Relaxed structures from a DFT study of F on C's site at the C core of the basal 90° Shockley partial in SiC (P63mc)

They can include metastable forms and reference structures, such as a clean host or a free molecule. Learned potentials proposed many of the starting structures, and made any amorphous part.

The defect in the dipole's cell (C447FSi448, net moment 1 μB), relaxed in r2SCAN:
896
Lattice="19.5527 -20.1928 -1.5565 17.7566 20.1928 1.5522 0 0 12.3107" pbc="T T T"
Si 8.987 -2.388 -0.183
C 17.579 -17.965 -0.024
Si 19.37 -17.341 -0.023
C 19.454 -15.448 -0.021
Si 15.939 -14.797 -0.017
Si 21.242 -14.821 -0.022
C 15.971 -12.907 -0.014
C 21.283 -12.918 -0.019
Si 14.207 -12.28 -0.012
Si 19.512 -12.287 -0.016
Si 24.853 -12.307 -0.022
C 14.207 -10.407 -0.01
C 19.522 -10.395 -0.012
C 24.867 -10.395 -0.015
Si 12.432 -9.799 -0.011
Si 17.744 -9.767 -0.01
Si 23.085 -9.753 -0.013
Si 28.434 -9.76 -0.015
C 12.417 -7.927 -0.015
C 17.723 -7.874 -0.005
C 23.077 -7.842 -0.008
C 28.444 -7.83 -0.009
Si 8.884 -7.35 -0.026
Si 14.175 -7.288 -0.005
Si 19.491 -7.24 -0.006
Si 24.86 -7.196 -0.008
Si 30.237 -7.205 -0.018
C 8.892 -5.493 -0.048
C 14.133 -5.41 0.001
C 19.437 -5.35 -0.002
C 24.83 -5.284 -0.002
C 30.264 -5.288 -0.023
Si 10.652 -4.896 -0.011
Si 5.422 -4.793 -0.024
Si 15.875 -4.749 0.002
Si 21.202 -4.705 -0.005
Si 32.086 -4.689 -0.016
Si 26.62 -4.617 0.031
C 10.657 -3.066 -0.002
C 5.518 -2.907 -0.023
C 15.767 -2.858 0.013
C 21.084 -2.81 -0.006
C 32.168 -2.784 -0.023
Si 13.978 -2.256 0.02
Si 3.802 -2.227 -0.011
Si 19.263 -2.197 0.003
Si 24.641 -2.115 0.014
Si 30.378 -2.108 -0.033
C 4.007 -0.333 0.006
C 19.049 -0.312 0.007
C 36.015 -0.303 -0.017
Si 17.232 0.31 0.025
C 26.564 -2.683 0.091
C 13.733 -0.371 0.056
Si 11.908 0.214 0.112
Si 27.167 0.536 0.371
Si 9.093 0.164 1.086
C 8.139 -2.965 1.432
Si 25.076 0.535 1.406
C 8.902 2.046 1.445
C 20.231 -17.976 1.517
Si 22.039 -17.359 1.516
C 22.119 -15.462 1.517
C 16.806 -15.433 1.52
Si 18.584 -14.808 1.518
Si 23.919 -14.845 1.514
C 13.325 -12.886 1.527
C 18.623 -12.912 1.522
C 23.953 -12.933 1.518
Si 16.857 -12.283 1.524
Si 22.178 -12.292 1.521
C 11.55 -10.415 1.529
C 16.861 -10.4 1.527
C 22.191 -10.391 1.525
C 27.541 -10.407 1.524
Si 9.773 -9.812 1.527
Si 15.086 -9.781 1.529
Si 20.409 -9.76 1.528
Si 25.762 -9.752 1.525
C 9.768 -7.946 1.517
C 15.065 -7.898 1.532
C 20.392 -7.861 1.532
C 25.764 -7.829 1.53
Si 11.538 -7.343 1.529
Si 16.826 -7.258 1.534
Si 22.168 -7.224 1.531
Si 27.551 -7.186 1.535
C 11.52 -5.487 1.532
C 6.279 -5.437 1.511
C 16.773 -5.373 1.539
C 22.119 -5.329 1.535
C 27.559 -5.266 1.546
Si 8.05 -4.858 1.478
Si 13.246 -4.794 1.539
Si 18.527 -4.726 1.538
Si 23.893 -4.674 1.535
Si 29.387 -4.655 1.531
C 2.907 -2.861 1.524
C 18.408 -2.833 1.541
C 23.774 -2.78 1.538
C 29.457 -2.759 1.53
Si 6.442 -2.257 1.484
Si 11.379 -2.325 1.541
Si 21.936 -2.174 1.537
Si 33.123 -2.173 1.52
C 6.807 -0.401 1.464
C 1.354 -0.312 1.534
C 21.688 -0.292 1.535
C 33.364 -0.281 1.493
Si 3.164 0.309 1.535
Si 19.887 0.329 1.548
Si 35.165 0.336 1.513
Si 29.927 0.393 1.52
C 3.352 2.201 1.529
C 19.72 2.221 1.549
Si 10.716 2.718 1.537
Si 5.175 2.808 1.52
Si 21.464 2.865 1.544
Si 31.857 2.892 1.538
C 10.666 4.635 1.54
C 5.245 4.706 1.526
C 16.06 4.709 1.549
C 21.392 4.75 1.548
C 31.92 4.777 1.539
Si 7.053 5.307 1.516
Si 12.454 5.301 1.547
Si 17.832 5.354 1.547
Si 28.424 5.455 1.547
C 7.077 7.23 1.53
C 12.437 7.217 1.545
C 17.795 7.25 1.545
C 23.117 7.283 1.549
C 28.425 7.319 1.543
Si 10.651 7.851 1.542
Si 16.009 7.868 1.546
Si 21.34 7.889 1.546
Si 26.65 7.913 1.55
C 10.658 9.771 1.543
C 16.008 9.764 1.544
C 21.331 9.768 1.543
C 26.644 9.774 1.542
Si 14.23 10.401 1.544
Si 19.56 10.399 1.543
Si 24.869 10.384 1.541
C 14.255 12.309 1.545
C 19.579 12.291 1.541
C 24.87 12.254 1.535
Si 16.045 12.931 1.543
Si 21.354 12.907 1.538
C 16.103 14.825 1.543
C 21.403 14.79 1.536
Si 17.9 15.453 1.541
C 18.014 17.349 1.543
Si 16.264 17.996 1.542
C 13.158 -2.901 1.554
Si 16.604 -2.217 1.552
Si 27.663 -2.093 1.606
C 10.981 -0.452 1.608
C 16.373 -0.333 1.569
Si 14.541 0.279 1.599
C 14.368 2.172 1.564
C 30.082 2.287 1.555
C 24.908 2.386 1.553
Si 16.142 2.818 1.556
Si 26.66 2.99 1.602
C 26.662 4.845 1.574
Si 23.143 5.404 1.553
C 28.156 -0.24 1.735
C 8.896 -5.481 3.04
Si 5.434 -4.788 3.049
C 5.548 -2.896 3.034
Si 8.925 -2.541 3.03
Si 24.681 -2.118 3.046
C 4.057 -0.335 3.047
C 24.406 -0.236 3.003
C 30.821 -0.249 3.01
Si 5.909 0.259 3.01
Si 32.566 0.36 3.045
C 6.08 2.151 3.044
Si 7.928 2.715 2.993
C 7.954 4.638 3.037
C 17.575 -17.964 3.054
Si 19.366 -17.339 3.053
C 19.451 -15.446 3.056
Si 15.949 -14.784 3.061
Si 21.24 -14.82 3.054
C 15.977 -12.899 3.064
C 21.282 -12.917 3.058
Si 14.209 -12.282 3.067
Si 19.511 -12.287 3.061
Si 24.855 -12.308 3.056
C 14.209 -10.41 3.069
C 19.521 -10.395 3.066
C 24.868 -10.395 3.063
Si 12.435 -9.804 3.068
Si 17.743 -9.768 3.068
Si 23.085 -9.753 3.065
Si 28.434 -9.758 3.065
C 12.422 -7.937 3.067
C 17.721 -7.875 3.072
C 23.078 -7.842 3.069
C 28.444 -7.829 3.074
Si 8.888 -7.347 3.053
Si 14.177 -7.291 3.07
Si 19.49 -7.241 3.072
Si 24.86 -7.197 3.069
Si 30.238 -7.205 3.075
C 14.136 -5.413 3.074
C 19.435 -5.352 3.076
C 24.833 -5.287 3.07
C 30.266 -5.288 3.082
Si 10.662 -4.888 3.072
Si 15.876 -4.749 3.079
Si 21.199 -4.707 3.074
Si 32.092 -4.697 3.07
Si 26.623 -4.619 3.076
C 10.654 -3.022 3.099
C 15.765 -2.856 3.087
C 21.077 -2.815 3.075
C 32.187 -2.802 3.072
C 26.572 -2.687 3.078
Si 13.971 -2.253 3.099
Si 3.822 -2.226 3.05
Si 19.259 -2.199 3.08
Si 30.416 -2.112 3.066
F 8.882 -0.876 3.091
C 13.652 -0.375 3.146
C 19.036 -0.315 3.079
C 36.008 -0.301 3.062
Si 0.513 0.324 3.074
Si 17.234 0.31 3.094
Si 22.549 0.36 3.053
C 11.638 2.1 3.103
C 17.062 2.203 3.091
C 22.35 2.247 3.085
C 32.71 2.254 3.07
C 27.524 2.375 3.148
Si 13.435 2.769 3.101
Si 18.818 2.843 3.085
Si 24.067 2.929 3.103
Si 34.485 2.87 3.067
Si 29.275 2.996 3.09
C 13.365 4.672 3.089
C 18.736 4.73 3.085
C 24.027 4.801 3.102
C 29.298 4.848 3.081
Si 9.754 5.274 3.075
Si 15.148 5.33 3.087
Si 20.496 5.374 3.085
Si 25.78 5.443 3.108
Si 31.069 5.433 3.078
C 9.757 7.206 3.08
C 15.118 7.235 3.085
C 20.461 7.264 3.084
C 25.768 7.31 3.092
Si 7.978 7.864 3.073
Si 13.329 7.857 3.084
Si 18.681 7.879 3.083
Si 23.993 7.904 3.087
Si 29.31 7.914 3.083
C 13.332 9.765 3.083
C 18.674 9.768 3.082
C 23.985 9.772 3.081
Si 11.554 10.419 3.082
Si 16.9 10.4 3.082
Si 22.215 10.396 3.08
C 11.572 12.344 3.084
C 16.925 12.299 3.081
C 22.227 12.28 3.077
Si 18.706 12.923 3.08
Si 24.001 12.879 3.072
Si 13.37 12.951 3.082
C 18.765 14.813 3.079
C 13.417 14.852 3.081
Si 20.551 15.439 3.075
Si 15.228 15.468 3.081
C 15.335 17.366 3.079
Si 18.925 17.985 3.08
Si 11.735 0.193 3.197
Si 27.875 0.563 3.442
Si 29.97 0.538 4.468
C 8.814 2.128 4.534
C 20.231 -17.976 4.587
Si 22.038 -17.357 4.586
C 22.118 -15.461 4.589
C 16.803 -15.435 4.598
Si 18.583 -14.809 4.597
Si 23.918 -14.844 4.586
C 13.323 -12.893 4.606
C 18.623 -12.913 4.6
C 23.952 -12.932 4.593
Si 16.857 -12.283 4.604
Si 22.178 -12.291 4.597
C 11.552 -10.416 4.608
C 16.861 -10.399 4.607
C 22.191 -10.391 4.603
C 27.539 -10.405 4.601
Si 9.775 -9.816 4.603
Si 15.086 -9.779 4.608
Si 20.41 -9.759 4.605
Si 25.761 -9.749 4.602
C 9.771 -7.952 4.592
C 15.065 -7.896 4.611
C 20.394 -7.858 4.609
C 25.762 -7.826 4.608
Si 11.539 -7.345 4.605
Si 16.826 -7.258 4.612
Si 22.171 -7.221 4.608
Si 27.546 -7.176 4.613
C 6.265 -5.456 4.591
C 11.528 -5.488 4.61
C 16.773 -5.373 4.617
C 22.126 -5.323 4.611
C 27.537 -5.242 4.625
Si 8.032 -4.894 4.59
Si 13.263 -4.811 4.622
Si 18.527 -4.726 4.616
Si 23.904 -4.667 4.608
Si 29.342 -4.604 4.607
C 8.082 -3.034 4.559
C 2.916 -2.854 4.594
C 13.204 -2.932 4.64
C 18.408 -2.834 4.619
C 23.808 -2.764 4.601
C 29.339 -2.63 4.602
Si 6.405 -2.292 4.588
Si 16.607 -2.219 4.626
Si 21.947 -2.171 4.607
Si 33.134 -2.174 4.601
C 6.622 -0.403 4.606
C 1.39 -0.313 4.608
C 16.388 -0.334 4.63
C 21.687 -0.292 4.584
C 33.364 -0.282 4.598
Si 3.227 0.302 4.616
Si 14.57 0.281 4.647
Si 19.884 0.328 4.608
Si 35.164 0.338 4.603
Si 25.115 0.387 4.602
C 3.371 2.193 4.607
C 14.386 2.174 4.633
C 19.714 2.22 4.623
C 24.954 2.285 4.634
C 30.14 2.389 4.618
Si 10.69 2.697 4.621
Si 5.197 2.791 4.607
Si 16.151 2.821 4.629
Si 21.457 2.865 4.621
Si 31.891 2.934 4.612
C 10.655 4.625 4.623
C 5.255 4.695 4.605
C 16.066 4.711 4.625
C 21.389 4.751 4.624
C 26.66 4.832 4.649
C 31.94 4.806 4.614
Si 7.063 5.296 4.596
Si 12.45 5.297 4.626
Si 17.835 5.355 4.624
Si 23.137 5.416 4.629
Si 28.424 5.444 4.63
C 7.08 7.225 4.607
C 12.435 7.216 4.623
C 17.797 7.251 4.622
C 23.113 7.291 4.625
C 28.425 7.313 4.624
Si 10.652 7.855 4.619
Si 16.012 7.87 4.622
Si 21.338 7.892 4.622
Si 26.65 7.911 4.628
C 10.658 9.774 4.62
C 16.008 9.766 4.62
C 21.33 9.771 4.619
C 26.644 9.772 4.619
Si 14.231 10.405 4.62
Si 19.56 10.401 4.62
Si 24.87 10.385 4.618
C 14.255 12.312 4.62
C 19.581 12.294 4.618
C 24.872 12.258 4.612
Si 16.045 12.932 4.619
Si 21.357 12.91 4.615
C 16.103 14.827 4.618
C 21.411 14.796 4.611
Si 17.901 15.455 4.617
C 18.015 17.352 4.617
Si 16.262 17.996 4.618
Si 11.447 -2.39 4.67
Si 27.38 -2.064 4.673
Si 26.666 2.971 4.676
C 26.891 -0.232 4.798
C 11.03 -0.564 4.883
Si 8.264 0.391 4.919
C 9.552 -0.581 5.65
Si 8.998 -2.399 6.037
C 17.578 -17.965 6.128
Si 19.368 -17.341 6.128
C 19.453 -15.448 6.133
Si 15.939 -14.798 6.138
Si 21.241 -14.82 6.131
C 15.971 -12.908 6.141
C 21.283 -12.917 6.135
Si 14.207 -12.28 6.143
Si 19.512 -12.287 6.139
Si 24.851 -12.302 6.133
C 14.208 -10.408 6.146
C 19.521 -10.395 6.143
C 24.865 -10.392 6.14
Si 12.433 -9.802 6.148
Si 17.744 -9.766 6.146
Si 23.084 -9.751 6.142
Si 28.434 -9.758 6.141
C 17.722 -7.874 6.15
C 23.077 -7.841 6.147
C 28.444 -7.829 6.147
Si 8.889 -7.367 6.132
Si 19.491 -7.24 6.149
Si 24.859 -7.195 6.147
Si 30.237 -7.205 6.138
C 8.902 -5.521 6.116
C 30.264 -5.288 6.132
Si 5.416 -4.807 6.128
Si 32.086 -4.689 6.139
C 5.508 -2.919 6.115
C 21.084 -2.81 6.148
C 32.168 -2.784 6.132
Si 3.804 -2.228 6.143
Si 30.378 -2.108 6.122
C 24.229 -0.26 6.106
C 36.022 -0.303 6.131
C 30.644 -0.217 6.075
Si 0.514 0.324 6.138
Si 22.484 0.351 6.134
Si 32.498 0.37 6.116
C 32.698 2.255 6.148
Si 7.941 2.727 6.133
Si 34.48 2.867 6.147
C 7.954 4.658 6.143
Si 7.977 7.867 6.15
Si 20.554 15.441 6.15
C 12.419 -7.931 6.15
Si 14.177 -7.291 6.154
C 14.139 -5.415 6.163
C 19.437 -5.35 6.153
C 24.83 -5.283 6.153
Si 10.658 -4.906 6.158
Si 15.881 -4.752 6.161
Si 21.202 -4.705 6.15
Si 26.62 -4.617 6.186
C 10.672 -3.077 6.181
C 15.782 -2.861 6.171
C 26.564 -2.683 6.247
Si 14.001 -2.258 6.181
Si 19.263 -2.198 6.156
Si 24.64 -2.115 6.169
C 13.788 -0.371 6.204
C 4.07 -0.339 6.19
C 19.047 -0.313 6.158
Si 5.962 0.262 6.236
Si 17.23 0.309 6.174
C 11.686 2.117 6.163
C 6.078 2.164 6.165
C 17.06 2.202 6.171
C 22.341 2.246 6.156
C 27.512 2.353 6.227
Si 13.461 2.792 6.168
Si 18.818 2.84 6.165
Si 24.061 2.933 6.157
Si 29.267 2.944 6.173
C 13.38 4.687 6.165
C 18.736 4.729 6.163
C 24.024 4.803 6.16
C 29.292 4.817 6.167
Si 9.757 5.288 6.157
Si 15.157 5.337 6.163
Si 20.496 5.373 6.163
Si 25.78 5.441 6.182
Si 31.063 5.421 6.156
C 9.758 7.215 6.157
C 15.123 7.24 6.161
C 20.462 7.263 6.161
C 25.768 7.308 6.169
Si 13.334 7.861 6.159
Si 18.682 7.879 6.161
Si 23.992 7.903 6.164
Si 29.31 7.914 6.161
C 13.335 9.766 6.159
C 18.674 9.768 6.159
C 23.984 9.771 6.158
Si 11.556 10.416 6.159
Si 16.9 10.401 6.159
Si 22.212 10.392 6.158
C 11.577 12.333 6.162
C 16.924 12.3 6.158
C 22.222 12.274 6.154
Si 13.373 12.949 6.162
Si 18.707 12.923 6.156
Si 23.994 12.868 6.151
C 13.423 14.848 6.163
C 18.766 14.814 6.154
Si 15.231 15.467 6.158
C 15.342 17.365 6.158
Si 18.933 17.986 6.153
Si 11.996 0.219 6.26
Si 27.167 0.536 6.526
Si 9.433 0.212 7.424
C 8.075 -3.041 7.547
Si 8.034 -4.888 7.63
C 33.364 -0.281 7.645
Si 25.075 0.535 7.561
C 8.983 2.113 7.607
C 20.224 -17.977 7.669
Si 22.029 -17.356 7.667
C 22.115 -15.459 7.67
C 16.806 -15.434 7.675
Si 18.584 -14.809 7.673
Si 23.913 -14.838 7.665
C 13.326 -12.887 7.683
C 18.624 -12.912 7.677
C 23.95 -12.929 7.672
Si 16.858 -12.284 7.679
Si 22.176 -12.29 7.675
C 11.551 -10.418 7.687
C 16.862 -10.4 7.683
C 22.19 -10.39 7.68
C 27.54 -10.404 7.679
Si 9.775 -9.815 7.685
Si 15.087 -9.782 7.686
Si 20.409 -9.76 7.683
Si 25.761 -9.75 7.68
C 9.77 -7.952 7.677
C 15.068 -7.899 7.69
C 20.392 -7.86 7.687
C 25.763 -7.828 7.685
Si 11.536 -7.337 7.693
Si 16.828 -7.259 7.691
Si 22.168 -7.223 7.687
Si 27.551 -7.186 7.69
C 6.261 -5.457 7.668
C 11.519 -5.477 7.704
C 16.777 -5.374 7.697
C 22.119 -5.328 7.69
C 27.559 -5.266 7.702
Si 13.25 -4.794 7.7
Si 18.53 -4.726 7.694
Si 23.893 -4.674 7.691
Si 29.388 -4.655 7.686
C 2.897 -2.868 7.674
C 13.179 -2.904 7.718
C 18.415 -2.833 7.699
C 23.774 -2.78 7.693
C 29.457 -2.758 7.685
Si 6.376 -2.358 7.668
Si 11.413 -2.314 7.714
Si 16.614 -2.218 7.71
Si 21.936 -2.174 7.693
Si 33.123 -2.174 7.673
C 1.346 -0.314 7.68
C 16.39 -0.333 7.727
C 21.686 -0.292 7.69
Si 3.152 0.307 7.683
Si 19.884 0.328 7.703
Si 35.166 0.336 7.662
Si 29.927 0.393 7.675
C 3.344 2.199 7.684
C 14.378 2.177 7.721
C 19.718 2.221 7.704
C 30.082 2.287 7.71
C 24.907 2.386 7.709
Si 5.166 2.812 7.678
Si 10.756 2.768 7.695
Si 16.149 2.821 7.712
Si 21.463 2.865 7.699
Si 31.858 2.891 7.693
C 5.243 4.711 7.683
C 10.691 4.669 7.696
C 16.065 4.712 7.705
C 21.392 4.75 7.703
C 26.662 4.845 7.729
C 31.92 4.777 7.694
Si 7.051 5.321 7.669
Si 12.469 5.32 7.702
Si 17.834 5.356 7.702
Si 23.143 5.403 7.708
Si 28.424 5.454 7.703
C 7.075 7.24 7.686
C 12.445 7.23 7.7
C 17.797 7.251 7.7
C 23.117 7.283 7.704
C 28.425 7.318 7.699
Si 10.655 7.857 7.697
Si 16.012 7.87 7.701
Si 21.34 7.888 7.7
Si 26.65 7.912 7.705
C 10.659 9.775 7.699
C 16.008 9.766 7.699
C 21.33 9.767 7.697
C 26.644 9.773 7.698
Si 14.231 10.403 7.7
Si 19.559 10.398 7.697
Si 24.868 10.381 7.696
C 24.869 12.25 7.69
C 14.256 12.31 7.7
C 19.577 12.29 7.695
Si 16.045 12.931 7.698
Si 21.351 12.903 7.693
C 16.104 14.825 7.696
C 21.398 14.786 7.689
Si 17.901 15.453 7.693
C 18.017 17.349 7.691
Si 16.266 17.996 7.692
Si 27.663 -2.093 7.762
C 11.185 -0.424 7.801
Si 14.572 0.284 7.758
Si 26.66 2.99 7.758
C 6.746 -0.526 7.874
C 28.156 -0.24 7.891
C 8.263 -0.533 8.624
Si 8.809 -2.358 9.083
Si 7.936 2.734 9.133
C 17.574 -17.965 9.21
Si 19.365 -17.341 9.21
C 19.451 -15.447 9.212
Si 15.95 -14.785 9.216
Si 21.239 -14.819 9.21
C 15.978 -12.9 9.219
C 21.281 -12.917 9.214
Si 14.209 -12.282 9.223
Si 19.511 -12.287 9.217
Si 24.853 -12.306 9.211
C 14.209 -10.409 9.225
C 19.521 -10.395 9.222
C 24.867 -10.395 9.218
Si 12.435 -9.803 9.225
Si 17.743 -9.768 9.224
Si 23.085 -9.753 9.22
Si 28.434 -9.758 9.221
C 12.423 -7.935 9.225
C 17.722 -7.875 9.229
C 23.077 -7.842 9.224
C 28.444 -7.829 9.23
Si 8.886 -7.346 9.209
Si 14.178 -7.29 9.227
Si 19.491 -7.241 9.228
Si 24.86 -7.197 9.224
Si 30.238 -7.205 9.23
C 8.883 -5.486 9.19
C 14.139 -5.412 9.233
C 19.436 -5.352 9.233
C 24.833 -5.287 9.226
C 30.266 -5.288 9.237
Si 5.411 -4.817 9.215
Si 10.623 -4.84 9.219
Si 15.879 -4.749 9.237
Si 21.2 -4.707 9.23
Si 32.093 -4.697 9.225
Si 26.623 -4.619 9.231
C 5.497 -2.941 9.212
C 10.575 -2.946 9.231
C 15.775 -2.856 9.247
C 21.079 -2.815 9.232
C 32.188 -2.802 9.227
C 26.572 -2.687 9.233
Si 3.786 -2.243 9.213
Si 19.262 -2.199 9.239
Si 24.681 -2.119 9.202
Si 30.417 -2.112 9.221
C 3.96 -0.345 9.225
C 19.038 -0.315 9.239
C 35.999 -0.302 9.213
C 24.405 -0.236 9.159
C 30.822 -0.249 9.165
Si 5.748 0.249 9.243
Si 0.498 0.323 9.222
Si 22.548 0.36 9.209
Si 32.567 0.359 9.199
C 6.057 2.143 9.194
C 17.063 2.204 9.25
C 22.349 2.247 9.24
C 32.711 2.253 9.225
Si 18.819 2.843 9.242
Si 34.486 2.869 9.221
Si 29.276 2.996 9.246
C 7.949 4.652 9.187
C 13.375 4.682 9.245
C 18.736 4.73 9.241
C 29.299 4.848 9.236
Si 9.755 5.283 9.227
Si 15.154 5.335 9.245
Si 20.496 5.374 9.241
Si 31.07 5.432 9.234
C 9.757 7.212 9.235
C 15.121 7.239 9.241
C 20.461 7.263 9.239
C 25.768 7.31 9.248
Si 7.976 7.868 9.228
Si 13.332 7.861 9.241
Si 18.681 7.879 9.239
Si 23.992 7.903 9.243
Si 29.31 7.912 9.239
C 13.333 9.768 9.24
C 18.673 9.766 9.237
C 23.984 9.77 9.236
Si 11.554 10.42 9.238
Si 16.9 10.4 9.238
Si 22.212 10.391 9.236
C 11.572 12.344 9.24
C 16.923 12.298 9.237
C 22.219 12.271 9.232
Si 18.703 12.92 9.235
Si 23.992 12.867 9.228
Si 13.37 12.952 9.237
C 18.76 14.81 9.233
C 13.417 14.852 9.236
Si 20.545 15.431 9.229
Si 15.229 15.468 9.235
C 15.336 17.366 9.231
Si 18.919 17.983 9.23
Si 13.988 -2.249 9.259
C 13.708 -0.368 9.32
Si 17.237 0.311 9.257
C 11.664 2.121 9.266
C 27.525 2.375 9.303
Si 13.45 2.783 9.262
Si 24.067 2.929 9.259
C 24.027 4.801 9.258
Si 25.78 5.443 9.263
Si 11.837 0.222 9.376
Si 27.875 0.562 9.598
Si 8.296 0.215 10.412
Si 29.971 0.538 10.624
C 20.229 -17.976 10.747
Si 22.034 -17.354 10.745
C 22.116 -15.459 10.746
Si 23.915 -14.842 10.742
C 23.952 -12.932 10.749
C 9.768 -7.946 10.749
C 11.513 -5.467 10.749
Si 8.02 -4.869 10.72
C 8.05 -3.009 10.67
Si 6.369 -2.287 10.743
C 21.688 -0.292 10.741
C 8.774 2.08 10.667
Si 5.18 2.802 10.748
Si 7.056 5.3 10.744
C 16.804 -15.436 10.754
Si 18.583 -14.81 10.753
C 13.322 -12.893 10.761
C 18.623 -12.913 10.756
Si 16.857 -12.283 10.759
Si 22.177 -12.292 10.753
C 11.55 -10.416 10.762
C 16.861 -10.4 10.763
C 22.191 -10.391 10.758
C 27.539 -10.408 10.756
Si 9.774 -9.811 10.76
Si 15.087 -9.779 10.763
Si 20.41 -9.759 10.761
Si 25.761 -9.751 10.758
C 15.066 -7.895 10.767
C 20.394 -7.859 10.765
C 25.762 -7.827 10.763
Si 11.533 -7.331 10.753
Si 16.827 -7.258 10.768
Si 22.171 -7.221 10.764
Si 27.546 -7.177 10.769
C 6.259 -5.46 10.75
C 16.774 -5.373 10.774
C 22.126 -5.323 10.767
C 27.537 -5.242 10.781
Si 13.252 -4.802 10.77
Si 18.527 -4.726 10.773
Si 23.904 -4.667 10.764
Si 29.342 -4.604 10.762
C 2.9 -2.863 10.759
C 13.183 -2.921 10.782
C 18.409 -2.833 10.778
C 23.808 -2.765 10.757
C 29.34 -2.63 10.757
Si 11.418 -2.367 10.793
Si 16.609 -2.217 10.787
Si 21.948 -2.172 10.763
Si 33.133 -2.175 10.757
Si 27.38 -2.064 10.828
C 6.554 -0.392 10.775
C 1.345 -0.314 10.766
C 16.392 -0.332 10.8
C 33.364 -0.283 10.754
Si 3.151 0.306 10.775
Si 14.576 0.285 10.827
Si 19.886 0.328 10.766
Si 35.162 0.337 10.76
Si 25.115 0.387 10.757
C 3.352 2.197 10.76
C 14.388 2.178 10.799
C 19.715 2.221 10.779
C 24.954 2.285 10.79
C 30.14 2.388 10.773
Si 10.668 2.681 10.768
Si 16.153 2.823 10.79
Si 21.457 2.865 10.777
Si 31.891 2.934 10.767
Si 26.666 2.971 10.831
C 10.647 4.617 10.774
C 5.246 4.702 10.755
C 16.066 4.712 10.783
C 21.389 4.751 10.78
C 26.66 4.832 10.805
C 31.94 4.806 10.77
Si 12.445 5.293 10.779
Si 17.835 5.356 10.781
Si 23.137 5.416 10.785
Si 28.424 5.444 10.786
C 7.078 7.226 10.763
C 12.433 7.214 10.777
C 17.797 7.252 10.779
C 23.113 7.291 10.781
C 28.424 7.311 10.78
Si 10.65 7.854 10.775
Si 16.012 7.87 10.779
Si 21.338 7.891 10.779
Si 26.65 7.911 10.784
C 10.658 9.773 10.776
C 16.008 9.765 10.777
C 21.328 9.768 10.775
C 26.644 9.772 10.776
Si 14.231 10.404 10.778
Si 19.558 10.398 10.776
Si 24.869 10.383 10.774
C 14.255 12.312 10.777
C 19.574 12.288 10.774
C 24.869 12.254 10.768
Si 16.044 12.931 10.775
Si 21.349 12.9 10.771
C 16.102 14.826 10.774
C 21.393 14.78 10.768
Si 17.898 15.453 10.772
C 18.011 17.351 10.771
Si 16.259 17.995 10.772
C 11.001 -0.537 10.996
C 26.891 -0.232 10.954
C 9.452 -0.567 11.601
C 30.644 -0.217 12.231
Si 7.907 2.718 12.243
C 24.23 -0.26 12.262
Si 0.503 0.324 12.305
Si 5.845 0.271 12.325
Si 22.485 0.351 12.289
Si 32.499 0.37 12.273
C 11.66 2.109 12.321
C 6.057 2.162 12.293
C 17.061 2.203 12.33
C 22.341 2.247 12.311
C 32.698 2.255 12.304
Si 13.444 2.784 12.325
Si 18.819 2.841 12.322
Si 24.062 2.934 12.312
Si 29.267 2.944 12.328
Si 34.481 2.866 12.304
C 7.948 4.64 12.287
C 13.37 4.68 12.32
C 18.736 4.729 12.32
C 24.024 4.803 12.316
C 29.292 4.817 12.322
Si 9.751 5.275 12.308
Si 15.151 5.334 12.319
Si 20.497 5.373 12.319
Si 25.78 5.441 12.337
Si 31.062 5.421 12.312
C 9.756 7.206 12.312
C 15.119 7.237 12.317
C 20.461 7.263 12.318
C 25.768 7.308 12.325
Si 7.976 7.864 12.305
Si 13.33 7.855 12.316
Si 18.681 7.879 12.318
Si 23.992 7.903 12.32
Si 29.31 7.915 12.316
C 13.334 9.762 12.315
C 18.673 9.766 12.316
C 23.984 9.771 12.314
Si 11.556 10.414 12.316
Si 16.899 10.399 12.316
Si 22.212 10.392 12.314
C 11.577 12.332 12.318
C 16.923 12.299 12.315
C 22.22 12.272 12.31
Si 13.373 12.949 12.318
Si 18.704 12.921 12.313
Si 23.993 12.868 12.307
C 13.423 14.848 12.318
C 18.761 14.811 12.311
Si 20.547 15.434 12.309
Si 15.231 15.467 12.315
C 15.342 17.365 12.314
Si 18.919 17.983 12.313
C 27.512 2.353 12.382
